Relaxed structures: In0.125Ga0.875Sb/In0.3125Ga0.6875As0.25Sb0.75 on InP0.75Sb0.25(001)

Each layer is strained to the substrate's lattice, and an alloy is one quasirandom cell.

Bulk In0.3125Ga0.6875As0.25Sb0.75, strained in its (001) plane (4 As, 11 Ga, 5 In and 12 Sb atoms), relaxed in r2SCAN+rVV10:
32
Lattice="8.5503 0 0 0 8.5503 0 0 0 12.4124" pbc="T T T"
Ga 4.28 4.178 0.588
Ga 8.543 4.284 0.667
Ga 4.29 0.059 0.768
In 8.524 8.539 0.881
Sb 2.156 4.259 2.125
As 2.27 0.022 2.184
Sb 6.391 4.346 2.216
As 6.271 8.48 2.283
In 6.371 2.04 3.828
In 2.192 2.057 3.797
In 2.19 6.501 3.766
Ga 6.343 6.526 3.797
Sb 8.477 6.559 5.39
Sb 0.027 2 5.488
Sb 4.333 6.453 5.518
Sb 4.262 2.115 5.616
Ga 4.287 4.307 7.028
In 8.538 4.292 7.013
Ga 4.198 8.535 7.144
Ga 0.095 8.546 7.153
As 2.164 0.002 8.595
Sb 6.406 0.011 8.602
Sb 2.241 4.276 8.643
Sb 6.308 4.255 8.667
Ga 2.177 6.525 10.033
Ga 2.253 2.031 10.116
Ga 6.387 6.433 10.112
Ga 6.284 2.105 10.193
Sb 0.021 6.39 11.541
Sb 8.545 2.16 11.561
Sb 4.265 6.458 11.633
As 4.271 2.062 11.653

A superlattice of the two layers (6 As, 35 Ga, 13 In and 42 Sb atoms), relaxed in r2SCAN:
96
Lattice="8.5503 0 0 0 8.5503 0 0 0 37.4288" pbc="T T T"
Ga 0.005 4.355 0.765
In 0.006 8.482 0.833
Ga 4.273 4.329 0.87
Ga 4.275 8.499 0.886
Sb 6.442 4.388 2.339
Sb 2.115 4.319 2.392
Sb 6.342 8.445 2.458
Sb 2.212 8.523 2.503
Ga 2.146 2.169 3.961
In 6.422 2.174 3.988
Ga 2.148 6.391 4.027
Ga 6.408 6.383 4.033
Sb 0.1 2.142 5.609
Sb 4.191 2.154 5.604
Sb 0.004 6.409 5.56
Sb 4.277 6.391 5.569
Ga 0.019 4.287 7.122
Ga 4.264 4.28 7.113
Ga 0.019 8.539 7.115
Ga 4.263 8.541 7.105
Sb 6.414 0.004 8.643
Sb 2.156 4.284 8.648
Sb 6.401 4.27 8.629
Sb 2.143 8.54 8.664
Ga 6.397 2.149 10.183
Ga 2.156 2.15 10.177
Ga 2.158 6.398 10.173
Ga 6.395 6.4 10.179
Sb 4.271 2.132 11.749
Sb 0.006 2.221 11.682
Sb 0.019 6.331 11.664
Sb 4.256 6.417 11.735
Ga 0.037 4.286 13.298
Ga 4.257 4.282 13.271
In 0.036 8.543 13.308
Ga 4.238 8.541 13.292
Sb 6.405 4.348 14.767
Sb 2.166 4.26 14.882
Sb 6.316 8.462 14.855
Sb 2.233 0.02 14.986
In 6.382 2.153 16.441
Ga 2.177 6.388 16.445
Ga 6.371 6.383 16.415
Ga 2.192 2.167 16.52
Sb 8.536 6.37 17.898
Sb 4.287 6.399 18.02
Sb 0.063 2.189 18.051
Sb 4.236 2.128 18.174
Ga 8.518 4.33 19.527
Ga 4.296 4.316 19.602
Ga 4.279 8.486 19.656
In 8.535 8.499 19.693
Sb 2.112 4.319 21.025
Sb 6.427 4.376 21.149
As 6.291 8.441 21.13
As 2.251 8.509 21.053
In 2.188 2.05 22.605
In 6.37 2.014 22.669
In 2.151 6.505 22.707
Ga 6.372 6.542 22.705
Sb 0.033 1.986 24.319
Sb 8.462 6.564 24.321
Sb 4.25 2.113 24.442
Sb 4.339 6.453 24.386
Ga 4.285 4.295 25.875
In 8.532 4.261 25.871
Ga 0.095 0.017 26.02
Ga 4.196 8.545 25.986
As 2.165 0.012 27.432
Sb 6.402 0.023 27.441
Sb 6.301 4.246 27.518
Sb 2.24 4.274 27.489
Ga 2.251 2.024 28.946
Ga 6.384 6.441 28.941
Ga 2.172 6.539 28.863
Ga 6.278 2.097 29.034
Sb 8.545 2.152 30.382
Sb 0.021 6.399 30.37
As 4.263 2.04 30.47
Sb 4.258 6.477 30.457
Ga 4.266 4.167 31.755
Ga 0 4.279 31.881
Ga 4.285 0.065 32.035
In 8.517 8.546 32.128
Sb 2.179 4.236 33.313
As 2.255 0.051 33.447
Sb 6.359 4.336 33.356
As 6.276 8.49 33.548
In 2.208 6.472 34.937
In 6.36 2.102 35.038
Ga 6.316 6.46 34.965
In 2.196 2.094 35.066
Sb 8.468 6.363 36.489
Sb 8.546 2.204 36.716
Sb 4.33 6.421 36.703
Sb 4.287 2.132 36.872
